Relaxed structures: amorphous Ti46P24Ta15Zr15

A learned potential made each cell by melting and quenching, and DFT then relaxed it at 0 K.

A cell of the glass, with its volume free (P23Ta15Ti45Zr15), relaxed in r2SCAN:
98
Lattice="11.8596 0 0 0 11.8596 0 0 0 11.8596" pbc="T T T"
Ti 4.556 11.757 0.048
P 4.69 3.924 0.106
P 0.439 6.487 0.096
Zr 0.237 9.254 0.073
Ti 9.308 3.565 0.323
Ta 9.674 6.529 0.489
Ti 6.543 5.526 0.632
Ti 2.795 5.374 0.896
Ta 6.525 2.456 1.029
Ti 10.916 0.165 1.12
Ti 0.249 3.924 1.104
Ti 3.209 2.293 1.208
Ti 2.427 8.103 1.297
Ti 7.3 8.036 1.453
Zr 7.475 11.258 1.649
P 8.884 1.501 1.668
Ta 2.351 11.247 1.734
P 0.982 1.588 2.064
Zr 4.869 9.586 2.157
Ti 9.77 9.285 2.273
P 10.025 4.955 2.371
Ti 4.738 6.748 2.478
Ta 5.071 0.78 2.617
P 0.39 9.742 2.595
Zr 0.073 6.99 2.65
Ti 4.73 3.898 2.868
Ti 7.565 4.651 2.868
Ti 10.567 2.625 3.068
Ti 1.501 3.624 3.441
Ta 8.84 6.995 3.518
Ta 7.465 2.1 3.703
Ti 9.596 0.102 3.87
Ti 2.592 5.993 3.872
P 6.473 7.932 3.972
P 3.883 11.035 4.048
Zr 0.423 0.056 4.178
Zr 2.318 8.947 4.216
Zr 7.311 10.348 4.233
Ti 2.931 1.597 4.259
Ti 11.196 4.99 4.563
Ti 10.7 9.187 4.695
P 3.546 3.933 5.14
Ti 5.686 5.852 5.062
Ti 8.478 4.3 5.533
Ti 5.404 0.556 5.661
P 10.095 6.902 5.686
Ta 10.793 2.567 5.816
P 3.585 7.291 5.802
Ti 4.965 9.429 5.812
Ta 5.884 3.227 5.866
Ti 8.295 1.23 6.097
P 0.798 9.914 6.122
P 9.075 10.387 6.12
Ti 2.755 11.427 6.071
Ti 1.342 3.908 6.248
Zr 0.899 6.936 6.208
P 1.132 1.432 6.41
Zr 7.887 7.989 6.503
Ti 10.877 0.006 6.936
Ti 6.848 10.846 7.233
Ta 3.458 2.088 7.291
Ti 3.487 5.333 7.384
Ti 5.409 7.08 7.471
Zr 10.866 8.821 7.595
Ta 2.696 8.914 7.637
Zr 10.55 5.347 7.695
Ti 7.264 5 7.988
Ti 6.599 1.737 8.168
Ti 4.236 11.381 8.221
Ti 1.314 11.407 8.304
P 8.82 0.339 8.38
P 5.099 3.678 8.446
P 1.157 4.978 8.411
Ti 0.484 2.354 8.648
Zr 9.44 2.792 8.637
Ta 5.597 9.13 9.05
Ta 8.497 9.815 9.056
P 3.818 7.507 9.357
P 0.792 9.236 9.424
P 2.728 1.163 9.499
P 6.117 11.621 9.686
Ti 10.939 11.467 9.837
Ti 1.625 6.956 9.874
P 9.16 5.176 10.046
Ti 5.032 5.569 10.033
Ti 10.586 7.408 9.958
Zr 2.689 3.743 10.122
Ti 4.929 1.933 10.305
Ti 7.525 7.206 10.274
Ta 7.004 3.74 10.437
Ti 11.57 4.549 10.424
Ti 2.915 9.802 10.717
P 10.92 2.042 10.846
Zr 8.208 0.845 10.927
Ti 1.315 0.952 11.4
Ta 6.585 9.855 11.396
Zr 9.362 9.51 11.53
Ta 4.804 7.775 11.745

A cell of the glass, with its volume free (P25Ta15Ti47Zr15), relaxed in r2SCAN:
102
Lattice="12.0023 0 0 0 12.0023 0 0 0 12.0023" pbc="T T T"
Ti 4.147 3.815 0.49
Zr 7.192 4.325 0.584
Ti 1.54 8.292 0.609
Ti 5.333 6.709 0.687
Ti 8.643 1.721 0.889
Ti 9.206 6.489 0.879
Zr 7.468 8.961 1.005
Zr 4.342 9.789 1.017
Ti 10.565 4.14 1.125
Ti 0.966 3.288 1.159
Ta 11.53 0.919 1.327
Zr 5.531 1.236 1.416
P 7.632 11.554 1.419
Ti 2.212 5.584 1.538
Ta 0.012 10.26 1.782
P 10.012 8.72 1.876
Zr 2.403 0.48 2.009
Ti 11.621 6.807 2.146
P 3.425 7.639 2.124
P 7.164 6.508 2.394
P 7.387 2.826 2.751
Ti 9.64 11.101 2.755
Ti 2.859 3.344 2.976
P 4.417 11.34 3.076
Zr 5.396 4.706 3.196
P 0.607 1.989 3.32
Ti 9.029 5.023 3.287
Ti 2.348 9.626 3.361
Ta 10.017 2.31 3.531
Ti 5.453 7.924 3.457
Ti 6.617 10.48 3.476
Ti 8.69 7.965 3.668
Ti 7.753 0.723 4.029
Zr 0.163 4.42 4.105
Ti 5.032 1.62 4.181
Ti 0.347 11.627 4.161
Zr 2.166 6.78 4.309
Ti 11.403 8.991 4.269
P 10.745 6.577 4.465
P 10.062 0.24 4.973
Ti 2.215 1.967 5.11
Ti 7.692 3.481 5.051
P 7.006 8.817 5.313
Ti 3.445 11.286 5.331
P 4.553 6.309 5.35
Ta 7.06 6.192 5.472
Ti 8.752 10.445 5.785
Ti 4.602 8.685 5.939
Ti 11.491 1.955 6.015
Ti 5.09 4.011 6.039
Ti 9.782 4.718 6.054
Ti 6.225 11.314 6.101
P 6.503 1.829 6.245
Ti 9.523 7.911 6.198
Zr 1.572 9.339 6.279
P 1.326 0.078 6.407
P 2.845 3.633 6.702
Ta 0.036 6.854 6.664
Ti 4.149 1.407 6.827
Ti 8.896 1.312 6.901
Ti 11.168 10.899 7.076
Ta 0.551 4.172 7.179
Ti 2.768 6.281 7.284
P 8.098 6.528 7.724
Zr 6.934 9.006 7.985
Ti 4.548 10.906 8.037
Ti 1.562 1.86 8.1
P 10.129 3.209 8.114
Ti 5.395 6.39 8.057
Zr 7.353 3.952 8.17
Ti 3.635 8.676 8.391
Ti 6.308 0.801 8.541
Ta 10.408 5.733 8.566
Ta 9.812 8.548 8.738
Ta 8.84 11.2 8.721
Ta 1.807 11.243 8.806
P 1.014 5.804 9.007
Zr 3.658 3.86 9.114
Ta 11.201 1.032 9.16
P 3.74 1.164 9.194
Zr 0.767 8.35 9.357
P 11.32 10.553 9.64
Ta 8.507 1.726 9.894
Ti 0.061 3.572 10.074
Zr 7.455 6.823 10.326
P 5.56 5.006 10.519
P 8.103 9.451 10.487
Zr 3.347 6.703 10.563
P 10.009 6.802 10.649
Ti 5.485 9 10.594
Ta 5.856 2.326 10.725
Ti 9.336 4.331 10.741
P 2.878 9.465 10.679
Ta 6.857 11.578 11.016
Ti 4.102 11.684 10.965
Ti 2.273 1.768 11.113
P 2.121 4.336 11.269
P 10.545 2.135 11.406
Ta 0.138 5.992 11.506
Ti 1.03 11.044 11.485
Ti 10.665 8.89 11.553
Ti 9.724 11.526 11.589

A cell of the glass, with its volume free (P23Ta15Ti45Zr15), relaxed in r2SCAN:
98
Lattice="11.8516 0 0 0 11.8516 0 0 0 11.8516" pbc="T T T"
Zr 5.638 7.735 0.046
P 4.504 10.273 0.028
Ta 3.984 2.501 0.229
Ti 1.391 7.331 0.582
Ti 10.475 4.071 0.71
P 7.942 0.14 0.949
Ta 5.751 4.767 0.869
Ti 8.474 9.522 1.089
P 0.911 9.87 1.186
Ti 2.682 11.845 1.246
P 8.095 3.848 1.417
Ti 6.189 2.02 1.514
Ti 10.495 11.409 1.481
Ti 1.284 4.661 1.647
P 3.478 6.22 1.605
P 2.277 2.411 1.884
Zr 8.283 6.542 1.865
Ta 11.7 1.997 2.061
Zr 3.493 8.915 2.135
Ti 5.838 11.186 2.207
Ta 10.832 8.614 2.339
P 6.395 8.739 2.315
P 11.136 6.097 2.391
Zr 8.514 1.505 3.14
Ti 3.765 4.191 3.098
Ti 9.715 4.211 3.33
Ta 5.564 6.579 3.268
Ti 4.17 1.559 3.431
Ta 6.636 3.82 3.461
Ti 1.407 7.184 3.532
Ti 0.921 11.08 3.467
P 3.453 11.073 3.556
Ti 9.923 10.573 4.117
Ti 1.718 2.298 4.201
Ta 7.952 8.531 4.245
P 7.898 5.848 4.374
P 3.759 7.624 4.447
P 7.491 11.177 4.42
Ti 5.35 9.731 4.462
Zr 0.424 4.655 4.641
Ti 10.22 6.894 4.632
P 11.822 8.995 4.713
Zr 10.987 1.715 4.841
Ti 2.441 9.36 5.293
Zr 6.26 1.449 5.493
Ti 8.468 3.675 5.571
Ti 2.792 5.685 5.685
Zr 2.879 0.313 5.933
Zr 5.852 4.903 5.904
Ti 9.078 0.658 6.126
Ta 3.562 3.041 6.133
Ta 0.127 10.971 6.425
Ti 7.947 6.944 6.586
Ta 9.908 8.927 6.638
Ti 0.46 7.6 6.683
Zr 4.961 7.817 6.773
P 4.518 10.347 6.842
Zr 7.185 10.222 6.873
Ti 10.74 5.048 6.954
Ti 0.826 2.659 7.108
P 9.713 2.87 7.457
P 5.647 2.933 7.692
P 2.551 6.974 7.745
P 9.62 11.037 7.962
Ta 2.431 9.484 8.103
Ti 5.027 0.533 8.187
Ti 4.367 5.133 8.176
Ti 7.779 1.566 8.43
Ti 7.723 4.518 8.375
Ti 1.407 4.867 8.491
Ta 1.666 0.343 8.612
Zr 10.938 1.177 8.918
Zr 9.796 6.889 8.891
Ti 3.317 2.658 8.967
Ti 6.728 7.323 9.006
Ti 11.593 9.901 9.002
P 7.072 11.24 9.268
Ta 5.06 9.748 9.356
Ti 8.533 9.297 9.483
Ti 0.811 7.329 9.638
Ti 10.439 4.112 9.681
Ti 3.834 7.384 9.714
Ta 5.829 3.005 10.21
P 5.711 5.532 10.263
Ti 3.42 0.256 10.452
Ti 9.287 11.517 10.652
Ta 2.22 9.529 10.849
P 0.544 5.167 11.014
Ti 8.104 5.174 11.041
Zr 1.27 2.59 11.053
Zr 3.204 5.03 11.056
Ti 6.064 0.282 11.201
P 8.308 7.635 11.195
Ti 0.432 11.656 11.22
Ti 8.292 2.332 11.289
Ti 10.954 9.18 11.392
P 10.681 1.681 11.54
Ti 10.543 6.662 11.792

A cell of the glass, with its volume free (P25Ta15Ti47Zr15), relaxed in r2SCAN:
102
Lattice="11.9836 0 0 0 11.9836 0 0 0 11.9836" pbc="T T T"
Ti 9.559 4.99 0.103
P 6.871 4.767 0.21
Ti 1.378 1.874 0.445
Ta 5.839 0.334 0.517
Zr 9.774 8.562 0.467
Ti 10.457 1.684 0.566
Ti 2.382 9.178 0.557
Ta 0.263 11.114 0.643
Ti 0.22 6.108 0.834
Ta 4.842 5.712 1.232
P 11.642 3.65 1.315
P 3.978 1.881 1.395
Zr 2.428 4.049 1.536
P 4.251 10.554 1.558
Ti 7.49 10.004 1.661
Ti 5.245 8.367 1.885
Ta 7.885 0.811 2.082
Ti 0.094 8.754 2.217
Ti 2.498 0.156 2.263
P 10.334 6.613 2.339
Zr 6.124 3.228 2.418
Zr 7.664 6.32 2.421
Ti 2.551 6.807 2.37
Ti 10.131 10.973 2.432
Ti 9.404 3.553 2.563
Ti 0.113 1.708 3.022
P 0.489 11.184 3.303
P 4.128 4.588 3.444
Ti 2.586 9.557 3.363
Zr 5.226 0.234 3.527
Ti 0.206 4.723 3.452
P 9.683 1.242 3.608
P 7.037 8.523 3.796
Ta 9.547 8.474 3.908
Ti 3.081 2.452 3.968
Ti 5.148 6.678 3.956
P 7.853 4.265 4.44
Ti 0.48 7.146 4.364
Ta 8.286 10.969 4.4
Ti 9.909 5.681 4.616
P 3.065 7.609 4.847
Ti 5.062 9.409 4.932
P 0.873 3.03 5.063
Ti 10.351 3.076 5.102
Ta 11.85 9.582 5.062
Zr 2.125 0.152 5.2
Ti 7.615 1.728 5.175
Ti 2.561 5.149 5.25
Ta 7.385 6.571 5.537
Ti 5.523 3.95 5.55
Zr 10.876 0.291 5.667
P 6.296 11.389 5.784
Ti 7.574 9.117 6.426
Ti 11.892 5.066 6.497
Zr 2.657 9.696 6.471
Ta 10.176 7.425 6.633
Ti 4.844 1.151 6.654
P 9.855 10.109 6.669
Ti 1.557 7.267 6.809
Zr 4.677 7.147 6.969
Zr 8.884 4.497 7.115
P 9.239 1.887 7.177
Zr 2.172 2.525 7.236
Ti 7.952 11.686 7.475
P 0.586 0.441 7.653
P 6.38 5.113 7.652
Ti 5.345 10.196 7.842
Ti 4.01 4.369 7.888
Ti 11.474 2.821 8.117
Ti 0.256 9.957 8.192
Ti 6.776 2.601 8.358
Ti 7.619 7.145 8.364
P 0.011 7.437 8.586
Zr 2.91 11.775 8.732
Ti 1.59 5.407 8.79
Ti 10.198 11.975 8.756
P 4.333 2.128 8.859
Ta 9.848 8.847 8.915
Ta 10.431 5.627 9.332
P 5.577 8.241 9.342
Zr 2.817 8.258 9.322
Ti 5.636 0.299 9.75
P 7.993 0.686 9.789
Ta 9.569 2.763 9.772
Ti 7.746 4.826 9.872
Zr 5.028 5.739 10
Ti 2.456 3.032 10.125
Zr 7.516 9.922 10.082
Ta 0.25 0.81 10.235
P 8.813 7.123 10.507
P 1.55 10.337 10.483
P 10.82 10.386 10.63
Ta 0.051 3.87 10.812
Ti 0.273 8.2 10.941
Ti 4.863 9.906 11.119
Ti 4.958 2.927 11.29
Ti 2.46 5.722 11.304
Ta 3.093 0 11.583
Ti 6.685 7.338 11.629
Ti 7.691 2.414 11.668
P 4.065 7.558 11.766
Ti 9.022 11.676 11.834

A cell of the glass, with its volume free (P23Ta15Ti45Zr15), relaxed in r2SCAN:
98
Lattice="11.8503 0 0 0 11.8503 0 0 0 11.8503" pbc="T T T"
Ti 9.968 11.735 0.009
P 0.495 7.672 0.07
Ti 9.782 2.632 0.666
Ti 7.287 6.541 0.717
Zr 8.536 9.448 0.694
Ti 0.77 10.09 1.093
P 3.354 9.553 1.292
Ta 4.497 7.23 1.442
P 2.137 1.839 1.472
Ti 4.836 1.835 1.458
Zr 0.319 3.983 1.516
Zr 3.237 4.275 1.624
Ti 7.588 3.643 2.034
P 5.607 5.012 1.955
Ta 9.558 5.384 1.981
Ti 1.763 6.882 2.008
Ti 10.723 8.003 2.088
P 6.665 8.413 2.146
Ta 5.454 10.579 2.341
P 10.299 10.61 2.34
Ti 11.602 0.92 2.357
Ti 8.185 0.367 2.496
Ti 2.575 11.561 2.574
P 9.476 2.403 3.184
P 1.629 4.826 3.623
Ti 6.99 6.263 3.55
Ta 2.881 8.796 3.691
Ti 8.4 9.466 3.665
P 4.716 0.734 3.766
Ti 2.643 2.45 3.947
Ti 3.981 5.741 3.895
Ti 0.454 10.006 3.891
Zr 5.805 3.212 4.048
Ti 0.16 6.776 4.124
P 9.455 6.925 4.144
Zr 11.47 3.279 4.544
Ta 5.505 8.35 4.459
P 0.822 0.718 4.632
Ti 10.135 11.842 4.576
Ta 8.655 4.504 4.929
Ti 3.043 11.19 5.016
Ti 8.173 1.754 5.243
Zr 6.564 10.994 5.242
Ti 10.584 8.748 5.556
P 3.517 7.305 5.743
P 4.035 3.64 5.898
Ti 7.878 7.903 5.899
Zr 1.953 5.15 6.191
Ti 5.556 5.95 6.187
Ta 1.366 8.398 6.246
Zr 4.888 1.241 6.51
Zr 10.719 5.98 6.531
Ti 1.922 2.004 6.625
Ti 0.455 11.171 6.665
Ti 10.465 1.373 6.817
Ti 6.626 3.505 6.808
Ta 4.264 9.443 6.774
Ta 9.202 10.444 6.896
P 11.833 3.555 7.028
P 2.956 11.568 7.378
Ti 7.887 5.903 7.67
Ta 7.788 0.572 7.821
Ti 9.364 3.575 7.861
P 11.454 9.245 7.894
Ti 6.667 8.846 8.193
Zr 3.39 6.746 8.385
Ti 3.939 3.405 8.505
Ti 9.354 8.159 8.622
Ti 1.969 9.714 8.667
P 5.81 5.008 8.758
Ti 1.432 4.258 8.866
Ta 11.78 2.042 9.034
P 9.998 5.765 9.035
Zr 5.11 11.405 9.133
Ti 10.914 11.424 9.082
Zr 0.463 7.063 9.184
Ti 2.345 0.919 9.325
Ti 6.493 2.435 9.282
P 4.402 8.898 9.31
Ta 8.246 10.561 9.896
Ta 9.14 1.757 9.971
Zr 8.023 4.819 10.463
Ti 5.365 6.831 10.459
P 7.645 7.931 10.482
P 4.459 1.719 10.585
Ta 11.19 4.199 10.615
Ti 11.167 9.291 10.553
P 1.185 10.924 10.638
Ti 2.651 8.553 11.031
Ti 2.351 2.926 11.14
Zr 2.375 5.709 11.189
Ti 5.269 4.233 11.369
Ti 10.072 6.763 11.422
Ta 5.655 9.316 11.544
Zr 6.679 0.214 11.744
Ti 0.345 1.24 11.661
P 7.356 2.673 11.657
Ti 3.303 11.655 11.781

A cell of the glass, with its volume free (P25Ta15Ti47Zr15), relaxed in r2SCAN:
102
Lattice="11.9915 0 0 0 11.9915 0 0 0 11.9915" pbc="T T T"
Ti 1.172 4.381 0.25
P 6.433 0.275 0.31
Ta 4.044 5.304 0.526
Zr 11.434 0.223 0.637
Ti 9.717 4.369 0.631
Ti 2.415 1.557 0.828
Zr 8.639 1.794 0.851
Zr 5.289 2.533 1.006
Ti 9.351 8.948 1.133
Ta 6.848 9.82 1.154
Ti 4.367 11.312 1.378
P 11.884 8.217 1.591
Ti 1.846 9.933 1.606
Ti 6.826 4.835 1.668
P 8.982 6.423 1.825
P 9.052 11.368 1.856
Zr 4.206 8.035 2.012
P 2.253 5.798 2.161
Ti 11.601 2.806 2.458
Ti 11.622 5.633 2.494
Ti 2.751 3.306 2.563
Ta 11.278 10.321 2.693
Ti 6.764 0.472 2.904
Ta 1.333 0.351 2.983
P 3.899 1.08 3.025
Ti 8.614 3.214 3.224
Zr 6.983 7.582 3.253
P 5.711 10.032 3.529
Ti 4.396 5.57 3.58
Ti 10.225 7.856 3.645
Zr 1.398 7.757 3.697
Ti 8.21 10.15 3.836
P 6.854 4.97 4.026
Ti 3.311 10.515 4.033
Zr 9.958 0.716 4.15
Ti 9.217 5.607 4.2
Zr 5.332 2.919 4.255
Zr 1.633 4.463 4.637
P 0.436 1.848 4.765
P 10.416 9.954 4.863
P 7.57 1.79 4.972
P 11.664 6.139 5.123
Ti 4.086 7.675 5.174
Ti 10.749 3.682 5.25
Ti 0.703 11.18 5.337
Ti 6.569 11.685 5.645
Zr 3.158 1.258 5.774
P 1.936 9.032 5.809
Ta 6.569 6.432 5.939
Ti 8.701 8.437 6.025
Ti 8.003 4.091 6.186
Ti 6.095 9.03 6.269
Ti 11.55 8.441 6.382
Zr 3.845 4.492 6.641
Ti 3.667 10.359 6.713
Ti 9.625 11.12 6.719
Ta 1.934 6.762 6.894
Ti 6.147 2.431 7.141
Ti 10.014 6.085 7.096
Ti 11.684 1.543 7.245
Ta 8.665 1.559 7.213
Ti 0.431 4.533 7.354
P 11.902 10.979 7.579
P 1.963 2.704 7.726
P 10.117 3.566 7.673
P 6.172 4.829 7.871
Ti 4.632 6.959 7.937
Ta 5.109 0.074 8.097
Ta 2.154 0.118 8.348
Ti 7.464 10.604 8.254
Ti 7.328 6.971 8.509
Ti 1.187 9.296 8.68
Ti 4.077 2.492 8.815
Zr 10.111 9.085 8.801
P 5.907 8.864 8.932
P 9.138 0.019 9.08
Ti 8.273 4.248 9.194
Ta 0.156 6.884 9.216
P 2.672 7.412 9.33
Ti 3.608 9.773 9.373
Ti 2.463 4.961 9.528
P 9.482 6.54 9.531
Ti 11.529 11.749 9.804
Ti 9.995 2.088 9.903
Ta 11.199 4.499 9.858
Zr 6.949 1.474 10.003
Ta 1.197 2.147 10.151
Ti 5.445 4.637 10.209
Ta 7.915 8.648 10.662
Ta 4.096 0.78 10.782
Ta 4.901 7.45 10.844
Ti 5.764 10.505 10.755
P 3.329 3.258 11.154
Ti 1.885 11.241 11.151
Ti 8.756 11.15 11.264
Ti 11.604 9.513 11.377
P 7.422 3.733 11.491
Ti 7.52 6.378 11.692
Zr 10.627 6.815 11.777
P 11.337 2.708 11.88
Zr 1.844 7.434 11.874
P 3.642 9.487 11.869
